Relaxed structures: F-43m GaAs(110) on Pnma Ca2SiO4(100)

3 cells of GaAs(110) on 2 of Ca2SiO4(100), with [1-1-2] along [010]; the film is strained by +3.7% and −2.5% in the plane and +0.1% along its normal. The learned potential PET-MAD placed the film on the substrate, for up to three pairs of terminations. DFT then relaxed up to 6 Å on each side of the interface, with the rest of the substrate held and the rest of the film rigid, and the same atoms of each slab alone.

The interface (36 As, 32 Ca, 36 Ga, 64 O and 16 Si atoms), relaxed in r2SCAN+rVV10:
184
Lattice="0 6.7451 0 -10.1446 0 0 0 0 60.48" pbc="T T F"
Ca -7.854 5.062 7.438
Ca -2.782 5.062 7.438
O -8.616 0.314 7.796
O -3.544 0.314 7.796
O -8.613 3.062 7.798
O -3.54 3.062 7.798
Si -8.037 1.687 8.495
Si -2.964 1.687 8.495
O -6.439 1.685 8.696
O -1.367 1.685 8.696
O -6.551 5.06 9.131
O -1.479 5.06 9.131
Ca -5.129 0.055 9.567
Ca -0.057 0.055 9.567
Ca -5.128 3.319 9.564
Ca -0.056 3.319 9.564
O -8.737 1.686 10.01
O -3.665 1.686 10.01
O -8.87 5.059 10.525
O -3.797 5.059 10.525
Si -7.254 5.059 10.653
Si -2.182 5.059 10.653
O -6.603 3.753 11.386
O -1.531 3.753 11.386
O -6.604 6.364 11.388
O -1.532 6.364 11.388
Ca -7.573 1.687 11.957
Ca -2.501 1.687 11.957
Ca -10.091 5.059 12.655
Ca -5.019 5.059 12.655
O -9.117 0.372 13.285
O -4.044 0.372 13.285
O -9.117 3 13.285
O -4.044 3 13.285
Si -9.779 1.686 14.024
Si -4.707 1.686 14.024
O -6.332 1.686 14.066
O -1.26 1.686 14.066
O -6.099 5.059 14.668
O -1.026 5.059 14.668
Ca -7.609 0 15.105
Ca -2.536 0 15.105
Ca -7.609 3.373 15.105
Ca -2.536 3.373 15.105
O -9.118 1.686 15.543
O -4.046 1.686 15.543
O -8.884 5.059 16.144
O -3.812 5.059 16.144
Si -5.438 5.059 16.186
Si -0.366 5.059 16.186
O -6.1 3.745 16.925
O -1.028 3.745 16.925
O -6.1 6.373 16.925
O -1.028 6.373 16.925
Ca -5.126 1.686 17.556
Ca -0.053 1.686 17.556
Ca -7.662 5.059 18.242
Ca -2.59 5.059 18.242
O -8.636 0.372 18.872
O -3.564 0.372 18.872
O -8.636 3 18.872
O -3.564 3 18.872
Si -7.974 1.686 19.611
Si -2.902 1.686 19.611
O -6.348 1.686 19.653
O -1.276 1.686 19.653
O -6.582 5.059 20.255
O -1.51 5.059 20.255
Ca -5.072 0 20.692
Ca 0 0 20.692
Ca -5.072 3.373 20.692
Ca 0 3.373 20.692
O -8.635 1.686 21.129
O -3.563 1.686 21.129
O -8.869 5.059 21.731
O -3.796 5.059 21.731
Si -7.243 5.059 21.773
Si -2.17 5.059 21.773
O -6.581 3.745 22.512
O -1.508 3.745 22.512
O -6.581 6.373 22.512
O -1.508 6.373 22.512
Ca -7.555 1.686 23.142
Ca -2.483 1.686 23.142
Ca -5.041 5.057 23.83
Ca -10.096 5.075 23.853
O -9.129 0.38 24.401
O -4.06 0.385 24.413
O -4.062 2.996 24.362
O -9.151 3.004 24.478
Si -4.71 1.709 25.135
Si -9.795 1.665 25.166
O -1.27 1.671 25.23
O -6.326 1.674 25.271
O -6.244 4.988 25.723
O -1.015 5.253 25.981
Ca -2.523 3.452 26.17
Ca -7.655 6.648 26.247
Ca -2.628 6.74 26.202
Ca -7.647 3.356 26.307
O -3.965 1.742 26.629
O -9.138 1.605 26.699
O -3.873 5.054 26.934
Si -5.467 5.03 27.208
O -8.89 4.989 27.284
Si -0.333 4.973 27.457
O -1.019 3.573 27.928
O -6.02 6.42 27.854
O -6.004 3.677 27.952
Ca -5.285 1.649 28.336
Ca -0.082 1.709 28.561
O -0.806 6.211 28.56
Ga -1.142 5.734 30.438
As -3.621 5.932 30.48
As -6.856 1.483 30.807
As -10.094 3.634 30.783
Ga -7.756 3.639 31.319
Ga -4.46 1.245 31.431
As -0.103 0.333 32.58
Ga -4.218 5.052 32.732
Ga -7.783 0.478 32.833
Ga -0.788 2.658 32.831
As -3.31 2.775 32.861
As -6.704 5.046 32.909
Ga -0.865 6.115 34.735
As -6.795 1.586 34.805
Ga -4.282 1.614 34.828
Ga -7.657 3.85 34.845
As 0.001 3.829 34.826
As -3.369 6.096 34.793
Ga -7.649 0.487 36.805
As -0.004 0.471 36.804
As -3.385 2.72 36.804
Ga -0.885 2.736 36.805
As -6.767 4.968 36.804
Ga -4.267 4.984 36.805
As -6.767 1.596 38.804
Ga -4.267 1.612 38.804
As -0.004 3.844 38.804
Ga -7.649 3.86 38.804
As -3.385 6.092 38.804
Ga -0.885 6.108 38.804
Ga -7.649 0.487 40.804
As -0.004 0.471 40.803
As -3.385 2.72 40.803
Ga -0.885 2.736 40.804
As -6.767 4.968 40.803
Ga -4.267 4.984 40.804
As -6.767 1.596 42.803
Ga -4.267 1.612 42.803
As -0.004 3.844 42.803
Ga -7.649 3.86 42.803
As -3.385 6.092 42.803
Ga -0.885 6.108 42.803
Ga -7.649 0.487 44.803
As -0.004 0.471 44.803
As -3.385 2.72 44.803
Ga -0.885 2.736 44.803
As -6.767 4.968 44.803
Ga -4.267 4.984 44.803
As -6.767 1.596 46.802
Ga -4.267 1.612 46.803
As -0.004 3.844 46.802
Ga -7.649 3.86 46.803
As -3.385 6.092 46.802
Ga -0.885 6.108 46.803
Ga -7.657 0.476 48.786
As -0.017 0.45 48.814
As -3.399 2.699 48.814
Ga -0.894 2.724 48.786
As -6.78 4.947 48.814
Ga -4.276 4.973 48.786
As -6.754 1.593 50.786
As -10.136 3.841 50.786
As -3.373 6.089 50.786
Ga -4.249 1.613 50.879
Ga -7.63 3.861 50.879
Ga -0.867 6.109 50.879
Ga -7.884 0.151 52.372
Ga -1.12 2.399 52.372
Ga -4.502 4.647 52.372
As -0.094 0.303 53.032
As -3.476 2.551 53.032
As -6.858 4.8 53.032

The strained slab of F-43m GaAs(110) alone (36 As and 36 Ga atoms), relaxed in r2SCAN+rVV10:
72
Lattice="0 6.7451 0 -10.1446 0 0 0 0 35.84" pbc="T T F"
As -6.856 1.459 6.698
As -0.093 3.707 6.697
As -3.474 5.955 6.697
Ga -4.502 1.299 7.365
Ga -7.884 3.548 7.365
Ga -1.12 5.796 7.364
Ga -7.637 0.523 8.847
Ga -0.874 2.772 8.847
Ga -4.255 5.02 8.847
As -10.138 0.499 8.94
As -3.375 2.748 8.94
As -6.756 4.996 8.94
As -6.782 1.604 10.905
Ga -4.279 1.628 10.942
Ga -7.661 3.877 10.942
As -0.019 3.852 10.905
As -3.4 6.1 10.905
Ga -0.898 6.125 10.942
Ga -7.652 0.513 12.921
As -0.008 0.497 12.921
As -3.389 2.745 12.921
Ga -0.889 2.761 12.921
As -6.771 4.994 12.921
Ga -4.271 5.009 12.921
As -6.771 1.621 14.92
Ga -4.271 1.637 14.921
Ga -7.652 3.885 14.921
As -0.008 3.869 14.92
As -3.389 6.118 14.92
Ga -0.889 6.134 14.921
Ga -7.652 0.513 16.92
As -0.008 0.497 16.92
As -3.389 2.745 16.92
Ga -0.889 2.761 16.92
As -6.771 4.994 16.92
Ga -4.271 5.009 16.92
As -6.771 1.621 18.92
Ga -4.271 1.637 18.92
Ga -7.652 3.885 18.92
As -0.008 3.869 18.92
As -3.389 6.118 18.92
Ga -0.889 6.134 18.92
Ga -7.652 0.513 20.919
As -0.008 0.497 20.919
As -3.389 2.745 20.919
Ga -0.889 2.761 20.919
As -6.771 4.994 20.919
Ga -4.271 5.009 20.919
As -6.771 1.621 22.919
Ga -4.271 1.637 22.919
Ga -7.652 3.885 22.919
As -0.008 3.869 22.919
As -3.389 6.118 22.919
Ga -0.889 6.134 22.919
Ga -7.661 0.501 24.902
As -0.021 0.476 24.931
As -3.402 2.724 24.931
Ga -0.898 2.75 24.902
As -6.784 4.972 24.931
Ga -4.28 4.998 24.902
As -6.758 1.618 26.902
As -10.14 3.866 26.902
As -3.377 6.115 26.902
Ga -4.253 1.638 26.996
Ga -7.634 3.886 26.996
Ga -0.871 6.135 26.996
Ga -7.887 0.176 28.489
Ga -1.124 2.424 28.489
Ga -4.506 4.673 28.489
As -0.098 0.328 29.148
As -3.48 2.577 29.148
As -6.861 4.825 29.148
